Relaxed surfaces of Ba2YCoO5 (P21/c)

Miller indices refer to the conventional cell with roughly a = 7.9 Å, b = 6.1 Å, c = 14.5 Å, beta = 121.3°. A slab's termination, or an adsorbate's site, needn't be the most stable one. Unless it was free, the lattice is the bulk crystal's, which may come from another functional.

A (10-1) slab (8 Ba, 4 Co, 20 O and 4 Y atoms), relaxed in r2SCAN+U with the first 8 atoms held:
36
Lattice="6.1029 0 0 0 12.3761 0 0 0 24.5561" pbc="T T F"
O 4.66 10.19 11.855
O 1.58 7.756 12.044
Ba 1.573 4.637 12.234
Ba 1.453 10.547 12.203
Ba 4.53 7.541 12.322
Ba 4.65 1.63 12.353
O 4.523 4.421 12.512
O 1.443 1.987 12.701
O 4.8 4.042 7.971
O 1.77 1.873 8.094
Ba 1.325 4.281 8.051
Ba 4.378 1.648 8.164
Y 4.579 4.557 10.027
O 2.725 5.946 10.077
Y 1.547 1.553 10.19
O 5.928 6.429 10.23
O 5.782 0.187 10.337
O 0.347 3.385 10.331
O 3.396 2.752 10.388
Co 1.416 7.044 10.463
Co 4.526 11.362 10.598
O 2.959 12.119 10.567
Co 1.606 0.783 13.922
O 3.18 0.085 14.071
Co 4.684 5.132 14.092
O 2.71 9.435 14.118
O 0.269 12.037 14.149
O 0.172 5.743 14.333
O 5.759 8.791 14.319
O 3.364 6.231 14.435
Y 4.55 10.631 14.377
Y 1.506 7.618 14.535
Ba 1.705 10.532 16.383
Ba 4.45 7.891 16.508
O 4.271 10.327 16.47
O 1.788 8.115 16.585

A (10-1) slab (8 Ba, 4 Co, 20 O and 4 Y atoms), relaxed in r2SCAN+U with the first 8 atoms held:
36
Lattice="6.1029 0 0 0 12.3761 0 0 0 24.5561" pbc="T T F"
O 4.66 10.19 11.855
O 1.58 7.756 12.044
Ba 1.573 4.637 12.234
Ba 1.453 10.547 12.203
Ba 4.53 7.541 12.322
Ba 4.65 1.63 12.353
O 4.523 4.421 12.512
O 1.443 1.987 12.701
O 4.813 3.997 7.968
Ba 1.332 4.265 8.019
Ba 4.347 1.614 8.134
O 1.766 1.862 8.074
O 2.758 5.918 9.914
Y 4.599 4.529 10.023
Y 1.534 1.523 10.167
O 0.367 3.369 10.318
O 5.895 6.441 10.319
O 2.826 11.996 10.302
O 3.434 2.676 10.375
O 5.87 0.08 10.529
Co 1.452 6.953 10.478
Co 4.422 11.443 10.674
Co 1.543 0.713 13.854
O 3.141 12.374 13.953
Co 4.728 5.201 14.084
O 2.701 9.355 14.129
O 0.342 11.893 14.347
O 0.287 5.549 14.377
O 3.288 6.142 14.411
O 5.699 8.703 14.359
Y 4.521 10.581 14.39
Y 1.472 7.559 14.542
Ba 1.653 10.486 16.394
Ba 4.384 7.86 16.535
O 4.221 10.293 16.48
O 1.764 8.049 16.592

A (10-1) slab (8 Ba, 4 Co, 20 O and 4 Y atoms), relaxed in r2SCAN+U with the first 8 atoms held:
36
Lattice="6.1029 0 0 0 12.3761 0 0 0 24.5561" pbc="T T F"
O 4.66 10.19 10.6
O 1.58 7.756 10.789
Ba 1.453 10.547 10.948
Ba 1.573 4.637 10.979
Ba 4.65 1.63 11.098
Ba 4.53 7.541 11.067
O 4.523 4.421 11.257
O 1.443 1.987 11.446
O 4.789 4.018 6.695
Ba 1.3 4.299 6.749
O 1.75 1.893 6.808
Ba 4.349 1.629 6.872
Y 4.565 4.539 8.744
O 2.677 5.897 8.732
Y 1.526 1.574 8.897
O 5.821 6.486 8.907
O 5.768 0.194 9.055
O 3.428 2.689 9.114
O 0.371 3.441 9.06
Co 1.368 7.007 9.192
O 2.818 12.048 9.178
Co 4.449 11.418 9.37
Co 1.644 0.759 12.676
O 3.273 0.127 12.864
Co 4.732 5.165 12.854
O 2.684 9.474 12.887
O 0.318 11.987 12.975
O 5.725 8.732 13.085
O 0.279 5.671 13.154
Y 4.563 10.607 13.153
O 3.406 6.272 13.268
Y 1.513 7.627 13.312
O 4.289 10.321 15.241
Ba 1.721 10.544 15.157
Ba 4.464 7.882 15.302
O 1.78 8.128 15.359

A (10-1) slab with H added as an adsorbate (8 Ba, 4 Co, 1 H, 20 O and 4 Y atoms, net moment 1 μB), relaxed in r2SCAN+U with the first 14 atoms held:
37
Lattice="6.1029 0 0 0 12.3761 0 0 0 24.5561" pbc="T T F"
O 4.789 4.018 6.696
Ba 1.3 4.299 6.75
O 1.75 1.893 6.809
Ba 4.349 1.629 6.873
Y 4.565 4.539 8.745
O 2.677 5.897 8.733
Y 1.526 1.574 8.898
O 5.821 6.486 8.908
O 5.768 0.194 9.056
O 3.428 2.689 9.115
O 0.371 3.441 9.061
Co 1.368 7.007 9.193
O 2.818 12.048 9.179
Co 4.449 11.418 9.37
O 1.658 7.846 10.743
O 4.767 10.268 10.672
Ba 4.46 7.785 10.881
Ba 1.453 10.541 10.918
Ba 1.645 4.386 11.058
Ba 4.702 1.733 11.168
O 4.466 4.426 11.23
O 1.255 1.952 11.287
Co 1.743 0.781 12.558
Co 4.762 5.273 12.746
O 3.391 0.132 12.957
O 5.792 8.739 12.997
O 2.778 9.394 12.968
O 0.49 11.807 13.02
O 0.32 5.67 13.143
Y 1.532 7.619 13.063
Y 4.67 10.738 13.124
O 3.428 6.345 13.218
Ba 1.817 10.731 14.969
Ba 4.62 7.949 15.085
O 4.383 10.322 15.228
O 1.498 7.981 15.389
H 1.537 7.214 15.966

A (10-1) slab with H added as an adsorbate (8 Ba, 4 Co, 1 H, 20 O and 4 Y atoms, net moment 3 μB), relaxed in r2SCAN+U with the first 14 atoms held:
37
Lattice="6.1029 0 0 0 12.3761 0 0 0 24.5561" pbc="T T F"
O 4.789 4.018 6.696
Ba 1.3 4.299 6.75
O 1.75 1.893 6.809
Ba 4.349 1.629 6.873
Y 4.565 4.539 8.745
O 2.677 5.897 8.733
Y 1.526 1.574 8.898
O 5.821 6.486 8.908
O 5.768 0.194 9.056
O 3.428 2.689 9.115
O 0.371 3.441 9.061
Co 1.368 7.007 9.193
O 2.818 12.048 9.179
Co 4.449 11.418 9.37
O 1.655 7.925 10.695
O 4.757 10.294 10.697
Ba 4.472 7.721 10.89
Ba 1.397 10.517 10.855
Ba 4.704 1.872 11.138
Ba 1.693 4.457 11.087
O 4.374 4.447 11.161
O 1.377 1.884 11.356
Co 1.702 0.753 12.656
Co 4.828 5.291 12.707
O 2.696 9.56 12.917
O 3.355 0.277 12.984
Y 1.559 7.61 13.016
O 5.83 8.875 13.037
O 0.44 5.733 13.059
O 3.467 6.532 13.064
Y 4.591 10.716 13.127
O 0.425 11.974 13.089
Ba 4.645 7.854 15.009
Ba 1.739 10.569 15.029
O 4.271 10.291 15.209
O 1.52 7.925 15.374
H 1.599 7.08 15.824

A (10-1) slab with H added as an adsorbate (8 Ba, 4 Co, 1 H, 20 O and 4 Y atoms, net moment 1 μB), relaxed in r2SCAN+U with the first 14 atoms held:
37
Lattice="6.1029 0 0 0 12.3761 0 0 0 24.5561" pbc="T T F"
O 4.789 4.018 6.696
Ba 1.3 4.299 6.75
O 1.75 1.893 6.809
Ba 4.349 1.629 6.873
Y 4.565 4.539 8.745
O 2.677 5.897 8.733
Y 1.526 1.574 8.898
O 5.821 6.486 8.908
O 5.768 0.194 9.056
O 3.428 2.689 9.115
O 0.371 3.441 9.061
Co 1.368 7.007 9.193
O 2.818 12.048 9.179
Co 4.449 11.418 9.37
O 1.641 7.878 10.723
O 4.767 10.251 10.663
Ba 1.401 10.448 10.797
Ba 4.447 7.677 10.908
Ba 4.708 1.886 11.138
Ba 1.678 4.494 11.104
O 4.344 4.413 11.154
O 1.416 1.914 11.347
Co 1.709 0.731 12.604
Co 4.852 5.255 12.691
O 2.725 9.594 12.866
O 0.374 11.974 12.912
O 3.357 0.283 13.006
Y 4.565 10.711 12.952
O 3.492 6.535 13.075
O 0.422 5.717 13.158
Y 1.553 7.594 13.204
O 5.811 8.93 13.165
Ba 1.515 10.473 14.953
Ba 4.463 7.748 15.07
O 1.914 8.131 15.271
O 4.531 10.562 15.291
H 4.493 11.39 15.777

A (10-1) slab with H added as an adsorbate (8 Ba, 4 Co, 1 H, 20 O and 4 Y atoms, net moment 3 μB), relaxed in r2SCAN+U with the first 14 atoms held:
37
Lattice="6.1029 0 0 0 12.3761 0 0 0 24.5561" pbc="T T F"
O 4.789 4.018 6.696
Ba 1.3 4.299 6.75
O 1.75 1.893 6.809
Ba 4.349 1.629 6.873
Y 4.565 4.539 8.745
O 2.677 5.897 8.733
Y 1.526 1.574 8.898
O 5.821 6.486 8.908
O 5.768 0.194 9.056
O 3.428 2.689 9.115
O 0.371 3.441 9.061
Co 1.368 7.007 9.193
O 2.818 12.048 9.179
Co 4.449 11.418 9.37
O 4.758 10.214 10.631
O 1.64 7.837 10.746
Ba 1.423 10.51 10.84
Ba 4.423 7.719 10.884
Ba 1.649 4.387 11.066
Ba 4.727 1.753 11.168
O 4.461 4.433 11.227
O 1.296 1.93 11.295
Co 1.737 0.739 12.578
Co 4.763 5.265 12.749
O 3.419 0.186 12.92
O 2.762 9.464 12.889
Y 4.593 10.722 12.926
O 0.384 11.82 12.864
O 5.746 8.792 13.125
O 0.311 5.655 13.161
O 3.436 6.361 13.184
Y 1.497 7.617 13.211
Ba 1.548 10.573 14.871
Ba 4.397 7.878 15.13
O 1.845 8.144 15.264
O 4.548 10.546 15.291
H 4.551 11.402 15.728

A (10-1) slab with H added as an adsorbate (8 Ba, 4 Co, 1 H, 20 O and 4 Y atoms, net moment 3 μB), relaxed in r2SCAN+U with the first 14 atoms held:
37
Lattice="6.1029 0 0 0 12.3761 0 0 0 24.5561" pbc="T T F"
O 4.789 4.018 6.696
Ba 1.3 4.299 6.75
O 1.75 1.893 6.809
Ba 4.349 1.629 6.873
Y 4.565 4.539 8.745
O 2.677 5.897 8.733
Y 1.526 1.574 8.898
O 5.821 6.486 8.908
O 5.768 0.194 9.056
O 3.428 2.689 9.115
O 0.371 3.441 9.061
Co 1.368 7.007 9.193
O 2.818 12.048 9.179
Co 4.449 11.418 9.37
O 4.747 10.214 10.617
O 1.648 7.787 10.763
Ba 1.389 10.419 10.805
Ba 4.426 7.663 10.929
Ba 1.672 4.475 11.014
Ba 4.718 1.829 11.134
O 4.505 4.493 11.194
O 1.378 1.944 11.373
Co 1.711 0.697 12.576
Co 4.653 5.228 12.831
O 3.375 0.236 12.863
O 5.708 8.719 12.917
O 2.657 9.576 12.871
O 0.41 11.929 12.943
Y 4.592 10.644 13.081
O 3.412 6.436 13.292
Y 1.563 7.724 13.251
O 0.412 5.552 13.355
H 0.787 5.053 14.087
Ba 1.768 10.614 15.132
Ba 4.779 7.934 15.23
O 4.367 10.339 15.174
O 1.327 8.22 15.303

A (10-1) slab with H added as an adsorbate (8 Ba, 4 Co, 1 H, 20 O and 4 Y atoms, net moment 3 μB), relaxed in r2SCAN+U with the first 14 atoms held:
37
Lattice="6.1029 0 0 0 12.3761 0 0 0 24.5561" pbc="T T F"
O 4.789 4.018 6.696
Ba 1.3 4.299 6.75
O 1.75 1.893 6.809
Ba 4.349 1.629 6.873
Y 4.565 4.539 8.745
O 2.677 5.897 8.733
Y 1.526 1.574 8.898
O 5.821 6.486 8.908
O 5.768 0.194 9.056
O 3.428 2.689 9.115
O 0.371 3.441 9.061
Co 1.368 7.007 9.193
O 2.818 12.048 9.179
Co 4.449 11.418 9.37
O 1.658 7.917 10.687
O 4.739 10.316 10.71
Ba 4.422 7.8 10.856
Ba 1.374 10.546 10.886
Ba 4.726 1.768 11.093
Ba 1.673 4.407 11.069
O 4.466 4.37 11.227
O 1.408 1.866 11.311
Co 1.576 0.783 12.723
Co 4.781 5.305 12.695
O 2.665 9.584 12.861
O 5.691 8.716 13.032
O 0.344 5.663 13.07
O 3.444 6.395 13.088
O 0.38 11.863 13.076
Y 1.512 7.666 13.201
Y 4.61 10.603 13.182
O 3.435 0.401 13.257
H 3.774 0.826 14.053
Ba 4.463 7.841 15.234
Ba 1.706 10.507 15.155
O 1.785 8.074 15.262
O 4.308 10.286 15.263

A (10-1) slab with H added as an adsorbate (8 Ba, 4 Co, 1 H, 20 O and 4 Y atoms, net moment 1 μB), relaxed in r2SCAN+U with the first 14 atoms held:
37
Lattice="6.1029 0 0 0 12.3761 0 0 0 24.5561" pbc="T T F"
O 4.789 4.018 6.696
Ba 1.3 4.299 6.75
O 1.75 1.893 6.809
Ba 4.349 1.629 6.873
Y 4.565 4.539 8.745
O 2.677 5.897 8.733
Y 1.526 1.574 8.898
O 5.821 6.486 8.908
O 5.768 0.194 9.056
O 3.428 2.689 9.115
O 0.371 3.441 9.061
Co 1.368 7.007 9.193
O 2.818 12.048 9.179
Co 4.449 11.418 9.37
O 4.762 10.213 10.635
O 1.633 7.843 10.747
Ba 1.412 10.49 10.841
Ba 4.419 7.712 10.884
Ba 1.644 4.381 11.067
Ba 4.715 1.771 11.159
O 4.477 4.45 11.209
O 1.38 1.939 11.287
Co 1.651 0.669 12.587
Co 4.754 5.262 12.745
O 3.434 0.198 12.85
O 2.734 9.456 12.906
Y 4.549 10.716 12.935
O 0.379 11.778 12.96
O 5.72 8.768 13.13
O 0.298 5.635 13.193
O 3.417 6.346 13.187
Y 1.475 7.598 13.214
Ba 1.529 10.512 14.934
Ba 4.381 7.842 15.128
O 1.828 8.096 15.272
O 4.486 10.531 15.307
H 4.482 11.395 15.731

A (10-1) slab with H added as an adsorbate (8 Ba, 4 Co, 1 H, 20 O and 4 Y atoms, net moment 1 μB), relaxed in r2SCAN+U with the first 14 atoms held:
37
Lattice="6.1029 0 0 0 12.3761 0 0 0 24.5561" pbc="T T F"
O 4.789 4.018 6.696
Ba 1.3 4.299 6.75
O 1.75 1.893 6.809
Ba 4.349 1.629 6.873
Y 4.565 4.539 8.745
O 2.677 5.897 8.733
Y 1.526 1.574 8.898
O 5.821 6.486 8.908
O 5.768 0.194 9.056
O 3.428 2.689 9.115
O 0.371 3.441 9.061
Co 1.368 7.007 9.193
O 2.818 12.048 9.179
Co 4.449 11.418 9.37
O 1.667 7.901 10.714
O 4.753 10.268 10.679
Ba 1.394 10.508 10.842
Ba 4.478 7.709 10.913
Ba 4.701 1.887 11.139
Ba 1.675 4.449 11.069
O 4.429 4.449 11.155
O 1.374 1.883 11.34
Co 1.688 0.754 12.641
Co 4.728 5.341 12.755
O 2.671 9.572 12.912
O 3.341 0.287 12.982
O 0.418 5.745 12.959
Y 1.524 7.612 13.043
O 5.806 8.882 13.071
Y 4.567 10.723 13.117
O 0.402 11.98 13.062
O 3.452 6.563 13.258
Ba 1.712 10.61 15.01
Ba 4.64 7.922 15.098
O 4.247 10.347 15.209
O 1.462 7.971 15.407
H 1.615 7.144 15.874

A (10-1) slab with H added as an adsorbate (8 Ba, 4 Co, 1 H, 20 O and 4 Y atoms, net moment 1 μB), relaxed in r2SCAN+U with the first 14 atoms held:
37
Lattice="6.1029 0 0 0 12.3761 0 0 0 24.5561" pbc="T T F"
O 4.789 4.018 6.696
Ba 1.3 4.299 6.75
O 1.75 1.893 6.809
Ba 4.349 1.629 6.873
Y 4.565 4.539 8.745
O 2.677 5.897 8.733
Y 1.526 1.574 8.898
O 5.821 6.486 8.908
O 5.768 0.194 9.056
O 3.428 2.689 9.115
O 0.371 3.441 9.061
Co 1.368 7.007 9.193
O 2.818 12.048 9.179
Co 4.449 11.418 9.37
O 4.753 10.185 10.597
O 1.64 7.806 10.759
Ba 1.406 10.459 10.771
Ba 4.419 7.698 10.894
Ba 1.651 4.393 11.069
Ba 4.754 1.761 11.187
O 4.475 4.44 11.242
O 1.273 1.946 11.297
Co 1.806 0.709 12.519
O 0.38 11.836 12.735
Co 4.775 5.272 12.769
O 2.762 9.479 12.837
Y 4.602 10.718 12.89
O 3.427 0.19 13.102
O 5.753 8.801 13.115
O 0.326 5.664 13.17
O 3.454 6.373 13.211
Y 1.509 7.632 13.222
Ba 1.549 10.641 14.809
Ba 4.406 7.921 15.146
O 1.88 8.206 15.254
O 4.65 10.582 15.255
H 4.533 11.477 15.589

A (10-1) slab with H added as an adsorbate (8 Ba, 4 Co, 1 H, 20 O and 4 Y atoms, net moment 1 μB), relaxed in r2SCAN+U with the first 14 atoms held:
37
Lattice="6.1029 0 0 0 12.3761 0 0 0 24.5561" pbc="T T F"
O 4.789 4.018 6.696
Ba 1.3 4.299 6.75
O 1.75 1.893 6.809
Ba 4.349 1.629 6.873
Y 4.565 4.539 8.745
O 2.677 5.897 8.733
Y 1.526 1.574 8.898
O 5.821 6.486 8.908
O 5.768 0.194 9.056
O 3.428 2.689 9.115
O 0.371 3.441 9.061
Co 1.368 7.007 9.193
O 2.818 12.048 9.179
Co 4.449 11.418 9.37
O 1.653 7.949 10.679
O 4.764 10.327 10.718
Ba 4.468 7.781 10.855
Ba 1.4 10.545 10.877
Ba 4.705 1.853 11.138
Ba 1.708 4.443 11.101
O 4.346 4.385 11.166
O 1.388 1.873 11.364
Co 4.892 5.32 12.634
Co 1.713 0.763 12.687
O 2.706 9.574 12.919
O 3.368 0.286 13.012
O 3.49 6.554 13.005
Y 1.579 7.627 12.997
O 5.841 8.879 13.019
O 0.438 11.985 13.128
O 0.45 5.749 13.164
Y 4.606 10.723 13.157
Ba 4.661 7.808 14.975
Ba 1.762 10.553 15.058
O 4.292 10.266 15.223
O 1.593 7.915 15.353
H 1.604 7.049 15.769

A (10-1) slab (8 Ba, 4 Co, 20 O and 4 Y atoms), relaxed in r2SCAN+U with the first 14 atoms held:
36
Lattice="6.1029 0 0 0 12.3761 0 0 0 24.5561" pbc="T T F"
O 4.789 4.018 6.696
Ba 1.3 4.299 6.75
O 1.75 1.893 6.809
Ba 4.349 1.629 6.873
Y 4.565 4.539 8.745
O 2.677 5.897 8.733
Y 1.526 1.574 8.898
O 5.821 6.486 8.908
O 5.768 0.194 9.056
O 3.428 2.689 9.115
O 0.371 3.441 9.061
Co 1.368 7.007 9.193
O 2.818 12.048 9.179
Co 4.449 11.418 9.37
O 1.656 7.854 10.722
O 4.779 10.27 10.657
Ba 4.438 7.78 10.91
Ba 1.404 10.46 10.85
Ba 4.713 1.764 11.125
Ba 1.667 4.461 11.056
O 4.451 4.394 11.231
O 1.368 1.913 11.36
Co 1.695 0.717 12.617
Co 4.772 5.293 12.723
O 2.706 9.526 12.828
O 3.359 0.245 12.889
O 5.734 8.775 13.02
O 0.398 11.95 12.994
O 0.34 5.672 13.068
O 3.443 6.379 13.145
Y 4.579 10.666 13.142
Y 1.513 7.665 13.23
Ba 1.723 10.548 15.132
Ba 4.469 7.898 15.227
O 4.298 10.335 15.222
O 1.787 8.126 15.283
